Relaxed structures: NiAl(110) on Nb2C(01−12) (anti-CdI2 structure)

The metal film is strained to fit the substrate, and the learned potential PET-MAD placed it. DFT then relaxed the substrate's upper half and the film's two nearest planes, with the rest of the film rigid.

The substrate's slab alone (15 C and 30 Nb atoms), relaxed in r2SCAN+rVV10:
45
Lattice="3.1269 7.3519 0 -9.3808 0 0 0 0 26.9661" pbc="T T F"
Nb -4.689 5.429 5.5
Nb -1.562 5.429 5.5
Nb 1.565 5.429 5.5
C -6.252 3.944 5.636
C -3.125 3.944 5.636
C 0.002 3.944 5.636
Nb -7.815 2.507 6.082
Nb -4.688 2.507 6.082
Nb -1.561 2.507 6.082
Nb -6.253 0.142 7.195
Nb -3.126 0.142 7.195
Nb 0.001 0.142 7.195
C -4.69 5.982 7.532
C -1.563 5.982 7.532
C 1.564 5.982 7.532
Nb -6.254 4.488 7.851
Nb -3.127 4.488 7.851
Nb 0 4.488 7.851
Nb -7.817 2.136 9.018
Nb -4.69 2.136 9.018
Nb -1.563 2.136 9.018
C -6.254 0.628 9.327
C -3.127 0.628 9.327
C 0 0.628 9.327
Nb -4.691 6.477 9.642
Nb -1.563 6.477 9.642
Nb 1.563 6.477 9.642
Nb -6.253 4.122 10.803
Nb -3.126 4.122 10.803
Nb 0 4.122 10.803
C -7.817 2.629 11.12
C -4.69 2.629 11.12
C -1.563 2.629 11.12
Nb -6.254 1.118 11.46
Nb -3.127 1.118 11.46
Nb 0 1.118 11.46
Nb -4.69 6.103 12.571
Nb -1.563 6.103 12.571
Nb 1.564 6.103 12.571
C -6.254 4.664 13.018
C -3.127 4.664 13.018
C 0 4.664 13.018
Nb -7.817 3.181 13.152
Nb -4.69 3.181 13.152
Nb -1.563 3.181 13.152

The strained film alone (24 Al and 24 Ni atoms), relaxed in r2SCAN+rVV10:
48
Lattice="3.1269 7.3519 0 -9.3808 0 0 0 0 26.9661" pbc="T T F"
Al -3.014 0.465 15.323
Al -5.62 1.69 15.323
Al 1.155 2.915 15.323
Al -1.451 4.141 15.323
Al -4.056 5.366 15.323
Al 2.718 6.591 15.323
Ni -7.705 0.465 15.529
Ni -0.93 1.69 15.529
Ni -3.535 2.915 15.529
Ni -6.141 4.141 15.529
Ni 0.634 5.366 15.529
Ni -1.972 6.591 15.529
Al 0.373 1.076 17.426
Al -2.233 2.301 17.426
Al -4.839 3.527 17.426
Al 1.937 4.752 17.426
Al -0.669 5.977 17.426
Al -3.275 7.203 17.426
Ni -4.317 1.076 17.454
Ni -6.923 2.301 17.454
Ni -0.148 3.527 17.454
Ni -2.754 4.752 17.454
Ni -5.36 5.977 17.454
Ni 1.415 7.203 17.454
Ni -7.705 0.463 19.443
Al -3.014 0.463 19.443
Al -5.62 1.688 19.443
Ni -0.93 1.688 19.443
Ni -3.535 2.914 19.443
Al 1.155 2.914 19.443
Ni -6.141 4.139 19.443
Al -1.451 4.139 19.443
Al -4.057 5.364 19.443
Ni 0.634 5.364 19.443
Ni -1.972 6.59 19.443
Al 2.718 6.59 19.443
Ni -4.317 1.076 21.463
Al 0.373 1.076 21.463
Ni -6.923 2.301 21.463
Al -2.233 2.301 21.463
Al -4.838 3.526 21.463
Ni -0.148 3.526 21.463
Ni -2.754 4.752 21.463
Al 1.937 4.752 21.463
Ni -5.359 5.977 21.463
Al -0.669 5.977 21.463
Al -3.275 7.202 21.463
Ni 1.416 7.202 21.463
